Relaxed surfaces of ZnP2 (P43212)

Miller indices refer to the conventional cell with roughly a = 5.1 Å, c = 18.5 Å. A slab's termination, or an adsorbate's site, needn't be the most stable one. Unless it was free, the lattice is the bulk crystal's, which may come from another functional.

A (001) slab (16 P and 8 Zn atoms), relaxed in r2SCAN+rVV10:
24
Lattice="5.0403 0 0 0 5.0403 0 0 0 30.4481" pbc="T T F"
P 3.618 1.027 6.941
Zn 2.023 4.417 7.372
P 0.017 0.052 8.343
P 2.63 2.401 8.303
P 0.974 1.584 9.546
Zn 4.335 3.278 9.697
Zn 1.712 0.658 11.56
P 3.401 4.018 11.71
P 2.53 2.397 12.943
P 4.97 4.918 12.909
P 4.098 1.496 14.142
Zn 0.745 3.179 14.292
Zn 3.179 0.745 16.156
P 1.496 4.098 16.306
P 2.397 2.53 17.505
P 4.918 4.97 17.539
P 4.018 3.401 18.739
Zn 0.658 1.712 18.888
Zn 3.278 4.335 20.751
P 1.584 0.974 20.902
P 0.052 0.017 22.106
P 2.401 2.63 22.146
Zn 4.417 2.023 23.076
P 1.027 3.618 23.507

A (112) slab (64 P and 32 Zn atoms), relaxed in r2SCAN+rVV10:
96
Lattice="7.1281 0 0 0 19.7038 0 0 0 25.965" pbc="T T F"
P 3.678 13.658 6.819
P 7.06 13.683 7.019
P 0.007 3.893 7.289
P 3.201 19.627 7.311
P 3.636 3.857 7.428
P 5.316 4.992 7.516
P 3.99 9.896 7.509
Zn 1.861 14.837 7.534
P 1.683 7.294 7.841
Zn 1.059 0.353 7.972
P 5.28 14.473 8.003
Zn 6.171 10.153 8.143
Zn 2.867 11.848 8.186
Zn 5.377 16.734 8.208
Zn 4.27 1.746 8.291
P 0.467 11.974 8.291
P 6.682 2.055 8.374
Zn 1.812 5.015 8.41
P 3.393 8.27 8.798
P 0.112 17.993 8.788
P 3.561 18.066 8.754
P 7.127 8.147 8.934
P 1.854 16.703 8.885
Zn 5.221 6.802 9.021
Zn 5.307 13.899 10.322
P 7.124 12.406 10.384
P 0.084 2.522 10.487
P 3.589 2.473 10.503
P 1.825 3.82 10.515
P 3.474 12.414 10.457
P 6.69 18.468 10.901
P 0.424 8.59 11.023
Zn 1.846 15.665 11.023
Zn 4.313 18.612 10.958
Zn 2.796 8.742 11.06
P 5.263 5.869 11.248
P 1.739 13.363 11.344
Zn 5.39 3.554 11.592
Zn 6.377 10.52 11.619
Zn 0.746 0.612 11.709
P 3.124 0.753 11.749
P 3.996 10.654 11.682
P 0.027 16.716 12.095
P 3.667 16.666 12.138
P 3.509 6.806 12.222
P 7.013 6.775 12.166
P 5.403 15.36 12.16
Zn 1.708 5.271 12.341
Zn 1.708 12.681 13.624
P 3.509 11.146 13.743
P 3.667 1.286 13.827
P 5.403 2.592 13.805
P 7.013 11.177 13.799
P 0.027 1.236 13.87
P 3.124 17.198 14.216
P 3.996 7.297 14.283
Zn 6.377 7.431 14.346
Zn 0.746 17.34 14.256
Zn 5.39 14.398 14.373
P 1.739 4.589 14.621
P 5.263 12.083 14.717
Zn 1.846 2.286 14.942
Zn 2.796 9.21 14.905
P 0.424 9.361 14.942
Zn 4.313 19.044 15.007
P 6.69 19.187 15.064
P 3.474 5.538 15.508
P 1.825 14.132 15.45
P 0.084 15.43 15.478
P 3.589 15.478 15.462
Zn 5.307 4.053 15.643
P 7.124 5.546 15.581
Zn 5.221 11.15 16.944
P 7.127 9.805 17.031
P 1.854 1.249 17.08
P 3.393 9.682 17.167
P 3.561 19.59 17.211
P 0.112 19.663 17.177
Zn 1.812 12.937 17.555
P 6.682 15.897 17.591
P 0.467 5.978 17.674
Zn 4.27 16.206 17.674
Zn 5.377 1.218 17.757
Zn 2.867 6.104 17.779
Zn 6.171 7.799 17.822
P 5.28 3.479 17.962
Zn 1.059 17.599 17.993
P 1.683 10.658 18.124
Zn 1.861 3.115 18.431
P 5.316 12.96 18.449
P 3.99 8.055 18.456
P 3.636 14.095 18.537
P 0.007 14.059 18.676
P 3.201 18.029 18.653
P 7.06 4.269 18.946
P 3.678 4.294 19.145

A (111) slab (48 P and 24 Zn atoms), relaxed in r2SCAN+rVV10:
72
Lattice="7.1281 0 0 3.564 18.7119 0 0 0 24.1955" pbc="T T F"
P 3.903 13.134 7.318
P 3.56 6.231 7.447
P 5.197 9.781 7.416
P 1.778 7.409 7.524
P 7.191 6.329 7.642
Zn 6.228 13.052 7.684
P 6.96 10.924 8.029
P 6.751 2.221 8.075
P 3.657 11.014 8.329
Zn 5.298 7.598 8.381
Zn 8.836 9.636 8.417
Zn 4.628 2.799 8.686
Zn 7.738 4.253 8.744
P 3.087 4.556 8.785
P 3.575 14.736 8.807
P 7.1 14.876 8.925
Zn 8.958 16.286 8.968
Zn 5.343 18.219 9.437
P 5.316 15.916 9.581
P 3.677 0.813 9.82
P 7.135 0.938 9.815
P 8.999 18.264 10.191
Zn 6.455 11.514 10.27
P 4.089 11.532 10.403
P 5.368 6.66 10.644
Zn 2.827 13.462 10.647
P 7.618 13.53 10.639
P 3.645 5.346 10.795
P 7.131 5.339 10.834
P 1.747 8.807 10.777
Zn 1.833 6.597 11.616
P 3.491 9.799 11.602
P 7.127 9.82 11.701
P 3.14 1.731 11.797
Zn 0.739 1.923 11.848
Zn 5.309 15.926 12.005
Zn 5.307 8.408 12.191
Zn 4.304 3.699 12.347
P 6.706 3.892 12.397
P 7.129 14.514 12.495
P 3.493 14.535 12.593
Zn 8.96 17.738 12.58
P 0.08 0.277 13.4
P 3.566 0.284 13.361
P 8.878 15.527 13.418
Zn 2.826 10.873 13.547
P 7.616 10.804 13.557
P 5.367 17.674 13.552
P 4.092 12.801 13.791
Zn 6.457 12.821 13.927
P 1.873 6.07 14.005
P 3.573 4.684 14.381
P 7.242 4.809 14.375
P 5.315 8.418 14.615
Zn 5.344 6.115 14.759
Zn 1.829 8.048 15.228
P 7.098 9.458 15.272
P 6.651 1.067 15.411
P 3.574 9.598 15.387
Zn 4.173 1.368 15.452
Zn 1.063 2.824 15.51
Zn 8.838 14.698 15.778
Zn 5.297 16.736 15.815
P 3.658 13.319 15.865
P 3.187 3.402 16.121
P 6.961 13.411 16.168
Zn 6.23 11.284 16.513
P 7.191 18.003 16.551
P 8.906 16.925 16.669
P 3.56 18.105 16.749
P 5.196 14.553 16.781
P 3.905 11.2 16.876

A (110) slab (48 P and 24 Zn atoms), relaxed in r2SCAN+rVV10:
72
Lattice="7.1281 0 0 0 18.3693 0 0 0 25.5102" pbc="T T F"
P 1.802 8.02 7.349
P 5.326 10.349 7.349
P 3.549 6.774 7.424
P 3.579 11.595 7.424
P 0.144 6.884 7.595
P 6.984 11.485 7.595
Zn 5.36 8.112 8.067
Zn 1.768 10.257 8.067
P 6.762 3.164 8.899
P 0.366 15.205 8.899
Zn 0.68 5.217 9.209
P 3.112 5.584 9.195
P 4.016 12.785 9.195
Zn 6.448 13.153 9.209
Zn 4.681 3.911 9.418
Zn 2.447 14.458 9.418
P 5.379 8.068 10.481
P 1.749 10.302 10.481
Zn 1.8 0.967 10.816
Zn 5.328 17.402 10.816
P 7.117 2.354 10.893
P 3.639 6.856 10.95
P 3.489 11.513 10.95
P 0.011 16.016 10.893
P 3.665 2.324 10.951
P 0.014 6.799 10.971
P 7.114 11.571 10.971
P 3.463 16.045 10.951
P 5.392 1.165 11.557
Zn 1.815 8.212 11.567
Zn 5.313 10.158 11.567
P 1.736 17.204 11.557
P 3.096 3.525 12.74
Zn 0.712 3.657 12.707
Zn 6.416 14.712 12.707
P 4.032 14.844 12.74
Zn 4.276 5.528 12.803
P 6.66 5.66 12.77
P 0.468 12.71 12.77
Zn 2.852 12.842 12.803
Zn 5.379 0.973 13.943
Zn 1.749 17.396 13.943
P 1.828 8.019 13.953
P 5.3 10.35 13.953
P 3.578 2.386 14.539
P 3.55 15.983 14.539
P 0.075 2.329 14.56
P 3.553 6.831 14.617
P 0.101 6.86 14.559
P 3.575 11.538 14.617
P 7.027 11.509 14.559
P 7.053 16.04 14.56
Zn 5.364 8.218 14.694
Zn 1.764 10.152 14.694
P 1.815 1.117 15.029
P 5.313 17.252 15.029
Zn 1.117 5.274 16.092
Zn 6.011 13.096 16.092
P 6.676 3.6 16.315
Zn 4.244 3.968 16.301
Zn 2.884 14.401 16.301
P 0.452 14.769 16.315
P 3.198 6.02 16.611
P 3.93 12.349 16.611
Zn 1.796 1.073 17.444
Zn 5.333 17.297 17.444
P 3.708 2.3 17.915
P 3.42 16.069 17.915
P 7.113 2.411 18.086
P 0.015 15.959 18.086
P 5.366 1.165 18.161
P 1.762 17.205 18.161

A (001) slab (32 P and 16 Zn atoms), relaxed in r2SCAN+rVV10 with the first 26 atoms held:
48
Lattice="5.0403 0 0 0 5.0403 0 0 0 48.8174" pbc="T T F"
Zn 0.776 3.215 14.293
Zn 3.215 0.776 16.155
P 1.531 4.13 16.307
P 2.432 2.561 17.502
P 4.952 5 17.538
P 4.051 3.43 18.734
Zn 0.694 1.744 18.886
Zn 3.296 4.346 20.747
P 1.61 0.989 20.899
P 0.04 0.088 22.094
P 2.48 2.608 22.131
P 0.91 3.509 23.326
Zn 4.264 1.826 23.478
Zn 1.826 4.264 25.339
P 3.509 0.91 25.491
P 0.088 0.04 26.723
P 2.608 2.48 26.687
P 0.989 1.61 27.918
Zn 4.346 3.296 28.07
Zn 1.744 0.694 29.932
P 3.43 4.051 30.084
P 2.561 2.432 31.315
P 5 4.952 31.279
P 4.13 1.531 32.511
Zn 0.776 3.215 32.663
Zn 3.215 0.776 34.524
P 3.651 1.064 6.943
Zn 2.053 4.454 7.368
P 0.05 0.091 8.344
P 2.661 2.44 8.303
P 1.005 1.623 9.547
Zn 4.366 3.317 9.698
Zn 1.741 0.693 11.56
P 3.431 4.053 11.71
P 2.56 2.432 12.944
P 5 4.954 12.91
P 4.129 1.532 14.142
P 1.532 4.129 34.675
P 2.432 2.56 35.874
P 4.954 5 35.907
P 4.053 3.431 37.107
Zn 0.693 1.741 37.257
Zn 3.317 4.366 39.12
P 1.623 1.005 39.271
P 0.091 0.05 40.473
P 2.44 2.661 40.515
Zn 4.454 2.053 41.45
P 1.064 3.651 41.874
